Relaxed crystal structures

Ge2ON2 (Cmc21), relaxed in r2SCANh:
{"group": "Cmc2_1", "cell": {"a": 9.319, "b": 5.764, "c": 5.113}, "sites": [["Ge", "8b", 0.1753, 0.1539, 0], ["O", "4a", 0, 0.2374, 0.0791], ["N", "8b", 0.2095, 0.1278, 0.6514]]}

Ba3CdON2 (P4/mmm), relaxed in r2SCANh:
{"group": "P4/mmm", "cell": {"a": 4.11, "c": 9.572}, "sites": [["Cd", "1a", 0, 0, 0], ["N", "2g", 0, 0, 0.2139], ["Ba", "2h", 0.5, 0.5, 0.2315], ["Ba", "1b", 0, 0, 0.5], ["O", "1d", 0.5, 0.5, 0.5]]}

Th2AsON (P3m1), relaxed in r2SCANh:
{"group": "P3m1", "cell": {"a": 4.054, "c": 6.981}, "sites": [["As", "1a", 0, 0, 0], ["Th", "1b", "1/3", "2/3", 0.2899], ["Th", "1c", "2/3", "1/3", 0.7248], ["N", "1c", "2/3", "1/3", 0.3904], ["O", "1b", "1/3", "2/3", 0.6356]]}

Th2SbON (I-4m2), relaxed in r2SCANh:
{"group": "I-4m2", "cell": {"a": 4.047, "c": 12.897}, "sites": [["Sb", "2a", 0, 0, 0], ["Th", "4e", 0, 0, 0.3448], ["N", "2c", 0, 0.5, 0.25], ["O", "2d", 0, 0.5, 0.75]]}

BiTh2ON (I-4m2), relaxed in r2SCANh:
{"group": "I-4m2", "cell": {"a": 4.079, "c": 13.009}, "sites": [["Bi", "2a", 0, 0, 0], ["Th", "4e", 0, 0, 0.3429], ["N", "2c", 0, 0.5, 0.25], ["O", "2d", 0, 0.5, 0.75]]}

BiTh2ON (P42/mmc), relaxed in r2SCANh:
{"group": "P4_2/mmc", "cell": {"a": 4.079, "c": 13.01}, "sites": [["Bi", "2c", 0, 0.5, 0], ["Th", "4i", 0, 0.5, 0.3429], ["N", "2e", 0, 0, 0.25], ["O", "2f", 0.5, 0.5, 0.25]]}

Hf2AsON (P3m1), relaxed in r2SCANh:
{"group": "P3m1", "cell": {"a": 3.617, "c": 6.416}, "sites": [["As", "1a", 0, 0, 0], ["Hf", "1b", "1/3", "2/3", 0.2939], ["Hf", "1c", "2/3", "1/3", 0.7208], ["N", "1c", "2/3", "1/3", 0.3884], ["O", "1b", "1/3", "2/3", 0.6384]]}

BiTh2ON (Cccm), relaxed in r2SCANh:
{"group": "Cccm", "cell": {"a": 13.001, "b": 5.781, "c": 5.773}, "sites": [["Bi", "4e", 0.25, 0.25, 0], ["Th", "8l", 0.0928, 0.7601, 0], ["N", "4a", 0, 0, 0.25], ["O", "4b", 0, 0.5, 0.25]]}

BiTh2ON (Cmme), relaxed in r2SCANh:
{"group": "Cmme", "cell": {"a": 5.774, "b": 12.998, "c": 5.781}, "sites": [["Bi", "4g", 0, 0.25, 0.2501], ["Th", "8m", 0, 0.0928, 0.7601], ["N", "4a", 0.25, 0, 0], ["O", "4b", 0.25, 0, 0.5]]}

BiTh2ON (P3m1), relaxed in r2SCANh:
{"group": "P3m1", "cell": {"a": 4.127, "c": 7.469}, "sites": [["Bi", "1a", 0, 0, 0], ["Th", "1b", "1/3", "2/3", 0.304], ["Th", "1c", "2/3", "1/3", 0.7035], ["N", "1c", "2/3", "1/3", 0.3957], ["O", "1b", "1/3", "2/3", 0.6231]]}
